Relaxed structures: R-3 CaSnO3(01-12) on Fm-3m CrN(100)

1 cell of CaSnO3(01-12) on 2 of CrN(100), with [2-1-10] along [01-1]; the film is strained by +4.8% and −0.4% in the plane and −1.9% along its normal. The learned potential PET-MAD placed the film on the substrate, for up to three pairs of terminations. DFT then relaxed up to 6 Å on each side of the interface, with the rest of the substrate held and the rest of the film rigid, and the same atoms of each slab alone.

The interface (10 Ca, 44 Cr, 44 N, 30 O and 10 Sn atoms), relaxed in r2SCAN+rVV10:
138
Lattice="0 5.7655 0 -5.9706 0 0 0 0 56" pbc="T T F"
N -4.478 0.397 7.603
N -1.493 0.397 7.603
Cr -2.985 1.839 7.603
Cr 0 1.839 7.603
N -4.478 3.28 7.603
N -1.493 3.28 7.603
Cr -2.985 4.721 7.603
Cr 0 4.721 7.603
Cr -4.478 0.502 9.675
Cr -1.493 0.502 9.675
N -2.985 1.943 9.675
N 0 1.943 9.675
Cr -4.478 3.385 9.675
Cr -1.493 3.385 9.675
N -2.985 4.826 9.675
N 0 4.826 9.675
N -4.478 0.606 11.748
N -1.493 0.606 11.748
Cr -2.985 2.048 11.748
Cr 0 2.048 11.748
N -4.478 3.489 11.748
N -1.493 3.489 11.748
Cr -2.985 4.93 11.748
Cr 0 4.93 11.748
Cr -4.478 0.711 13.82
Cr -1.493 0.711 13.82
N -2.985 2.152 13.82
N 0 2.152 13.82
Cr -4.478 3.593 13.82
Cr -1.493 3.593 13.82
N -2.985 5.035 13.82
N 0 5.035 13.82
N -4.478 0.815 15.892
N -1.493 0.815 15.892
Cr -2.985 2.256 15.892
Cr 0 2.256 15.892
N -4.478 3.698 15.892
N -1.493 3.698 15.892
Cr -2.985 5.139 15.892
Cr 0 5.139 15.892
Cr -4.478 0.919 17.965
Cr -1.493 0.919 17.965
N -2.985 2.361 17.965
N 0 2.361 17.965
Cr -4.478 3.802 17.965
Cr -1.493 3.802 17.965
N -2.985 5.244 17.965
N 0 5.244 17.965
N -4.478 1.024 20.037
N -1.493 1.024 20.037
Cr -2.985 2.465 20.037
Cr 0 2.465 20.037
N -4.478 3.906 20.037
N -1.493 3.906 20.037
Cr -2.985 5.348 20.037
Cr 0 5.348 20.037
Cr -4.478 1.128 22.11
Cr -1.493 1.128 22.11
N -2.985 2.57 22.11
N 0 2.57 22.11
Cr -4.478 4.011 22.11
Cr -1.493 4.011 22.11
N -2.985 5.452 22.11
N 0 5.452 22.11
N -4.473 1.233 24.148
N -1.493 1.231 24.204
Cr -5.966 2.67 24.18
Cr -2.985 2.674 24.178
N -4.476 4.115 24.163
N -1.49 4.116 24.151
Cr -5.969 5.564 24.159
Cr -2.982 5.557 24.169
Cr -4.464 1.359 26.246
Cr -1.499 1.363 26.243
N -0.004 2.769 26.248
Cr -4.478 4.213 26.235
Cr -1.483 4.219 26.244
N -5.967 5.652 26.24
N -2.972 2.776 26.265
N -2.981 5.653 26.27
Cr -0.021 0.03 28.173
N -4.455 1.423 28.226
Cr -3.007 0.003 28.253
Cr -5.919 2.853 28.338
N -4.502 4.346 28.276
N -1.462 4.345 28.258
Cr -2.97 2.987 28.352
N -1.524 1.413 28.456
O -5.82 2.555 30.301
O -2.845 3.148 30.418
Ca -4.779 4.454 30.648
Sn -1.564 1.563 30.673
O -3.124 0.257 31.111
O -0.534 5.67 31.451
Sn -2.081 4.415 32.094
Ca -4.707 1.674 32.181
O -1.282 2.574 32.512
O -4.022 3.811 32.728
O -2.112 5.197 34.005
O -4.941 0.616 34.269
Ca -1.273 1.566 34.494
Sn -4.037 4.513 34.621
O -5.578 3.296 35.248
O -2.951 2.824 35.436
Sn -4.505 1.615 36.085
Ca -1.292 4.526 36.218
O -3.58 5.525 36.401
O -0.48 0.921 36.634
O -4.593 2.316 38.013
O -1.496 3.475 38.246
Ca -3.782 4.476 38.43
Sn -0.569 1.621 38.562
O -2.123 0.413 39.211
O -5.467 5.707 39.399
Sn -1.05 4.498 40.048
Ca -3.807 1.643 40.181
O -0.125 2.642 40.364
O -2.995 3.804 40.597
O -1.137 5.198 41.976
O -4.011 0.593 42.209
Ca -0.326 1.593 42.393
Sn -3.084 4.504 42.525
O -4.638 3.296 43.174
O -2.011 2.824 43.362
Sn -3.549 1.611 44.016
Ca -0.35 4.539 44.095
O -2.629 5.515 44.326
O -5.476 0.895 44.581
O -3.594 2.27 45.951
O -0.502 3.448 46.031
Ca -2.872 4.489 46.387
Sn -5.565 1.623 46.507
O -1.173 0.462 47.183
O -4.546 5.712 47.436
Sn -0.141 4.427 47.805
Ca -2.866 1.783 48.167
O -5.019 2.743 48.204
O -1.9 3.796 48.438

The strained slab of R-3 CaSnO3(01-12) alone (10 Ca, 30 O and 10 Sn atoms), relaxed in r2SCAN+rVV10:
50
Lattice="0 5.7655 0 -5.9706 0 0 0 0 32" pbc="T T F"
O -5.627 2.329 6.875
O -2.512 3.373 7.105
Ca -4.662 4.342 7.15
Sn -1.411 1.698 7.509
O -2.977 0.417 7.867
O -0.385 5.66 8.123
Sn -1.968 4.502 8.794
Ca -4.648 1.634 8.924
O -1.073 2.668 9.278
O -3.94 3.857 9.356
O -2.053 5.227 10.715
O -4.897 0.606 10.979
Ca -1.207 1.583 11.217
Sn -3.977 4.513 11.292
O -5.516 3.299 11.942
O -2.889 2.828 12.13
Sn -4.443 1.619 12.779
Ca -1.23 4.53 12.912
O -3.518 5.528 13.094
O -0.418 0.925 13.328
O -4.53 2.319 14.707
O -1.433 3.479 14.94
Ca -3.72 4.479 15.123
Sn -0.506 1.625 15.256
O -2.061 0.416 15.905
O -5.404 5.711 16.093
Sn -0.988 4.502 16.742
Ca -3.745 1.647 16.875
O -0.063 2.646 17.057
O -2.933 3.808 17.291
O -1.075 5.202 18.67
O -3.949 0.596 18.903
Ca -0.264 1.597 19.086
Sn -3.022 4.508 19.219
O -4.576 3.299 19.868
O -1.949 2.828 20.056
Sn -3.487 1.614 20.71
Ca -0.288 4.542 20.789
O -2.566 5.519 21.02
O -5.413 0.898 21.275
O -3.532 2.273 22.645
O -0.44 3.452 22.724
Ca -2.81 4.493 23.081
Sn -5.503 1.627 23.201
O -1.111 0.466 23.877
O -4.484 5.716 24.13
Sn -0.078 4.43 24.498
Ca -2.804 1.787 24.861
O -4.957 2.747 24.898
O -1.838 3.8 25.131
